Relaxed structures: P63/mmc Ti(0001) on P63/mmc Sc2O2S(0001)

4 cells of Ti(0001) on 3 of Sc2O2S(0001), with [2-1-10] along [1-100]; the film is strained by +4.3% and +4.3% in the plane and −2.9% along its normal. The learned potential PET-MAD placed the film on the substrate, for up to three pairs of terminations. DFT then relaxed up to 6 Å on each side of the interface, with the rest of the substrate held and the rest of the film rigid, and the same atoms of each slab alone.

The interface (O18S9Sc18Ti20), relaxed in r2SCAN+rVV10:
65
Lattice="0 6.1096 0 -5.2911 -3.0548 0 0 0 40.96" pbc="T T F"
O -1.766 -1.017 6.53
O -3.53 2.037 6.53
O -0.003 2.038 6.53
Sc -3.532 -2.037 7.107
Sc -1.768 1.018 7.107
Sc -0.004 4.072 7.107
S -3.531 -0.001 8.89
S -0.004 -0.001 8.89
S -1.768 3.054 8.89
Sc -3.531 -2.038 10.678
Sc -1.767 1.017 10.678
Sc -0.003 4.071 10.678
O -1.768 -1.019 11.194
O -3.532 2.036 11.194
O -0.004 2.036 11.194
O -3.527 -2.037 12.825
O -1.764 1.018 12.825
O 0 4.073 12.825
Sc -1.764 -1.018 13.348
Sc -3.527 2.037 13.348
Sc 0 2.036 13.348
S -3.527 0 15.141
S 0 0 15.141
S -1.764 3.055 15.141
Sc -1.764 -1.018 16.933
Sc -3.527 2.037 16.933
Sc 0 2.036 16.933
O -3.527 -2.037 17.457
O -1.764 1.018 17.457
O 0 4.073 17.457
O -5.29 -1.019 19.096
O -1.764 -1.017 19.082
O -3.527 2.035 19.084
Sc -1.764 1.019 19.595
Sc -3.524 4.071 19.595
Sc -0.002 4.074 19.595
S -3.491 0.012 21.404
S -1.793 3.079 21.403
S -0.003 6.07 21.405
Sc -3.558 -2.038 23.104
Sc -5.252 1.001 23.104
Sc -1.76 1.029 23.101
O -0.029 2.041 23.58
O -3.497 2.041 24.085
O -1.749 5.084 24.159
Ti -5.246 -1.016 25.52
Ti -2.781 0.445 25.585
Ti -2.553 3.523 25.591
Ti -0.023 5.226 25.578
Ti -3.51 -1.074 27.787
Ti -0.954 0.553 27.765
Ti -3.542 2.048 27.827
Ti -0.828 3.603 27.762
Ti -5.288 -1.009 30.015
Ti -2.642 0.519 30.015
Ti -5.288 2.046 30.015
Ti -2.642 3.574 30.015
Ti -3.527 -1.011 32.304
Ti -0.882 0.516 32.304
Ti -3.527 2.043 32.304
Ti -0.882 3.571 32.304
Ti -2.656 0.511 34.408
Ti -0.01 2.038 34.408
Ti -2.656 3.566 34.408
Ti -0.01 5.093 34.408

The strained slab of P63/mmc Ti(0001) alone (Ti20), relaxed in r2SCAN+rVV10:
20
Lattice="0 6.1096 0 -5.2911 -3.0548 0 0 0 22.4" pbc="T T F"
Ti -5.282 -1.008 6.831
Ti -2.637 0.52 6.832
Ti -5.282 2.047 6.831
Ti -2.637 3.574 6.832
Ti -3.521 -1.013 8.915
Ti -0.875 0.515 8.915
Ti -3.521 2.042 8.915
Ti -0.875 3.57 8.915
Ti -5.282 -1.01 11.197
Ti -2.637 0.517 11.197
Ti -5.282 2.045 11.197
Ti -2.637 3.572 11.197
Ti -3.522 -1.013 13.486
Ti -0.877 0.514 13.486
Ti -3.522 2.042 13.486
Ti -0.877 3.569 13.486
Ti -2.651 0.509 15.589
Ti -0.005 2.037 15.589
Ti -2.651 3.564 15.589
Ti -0.005 5.092 15.589
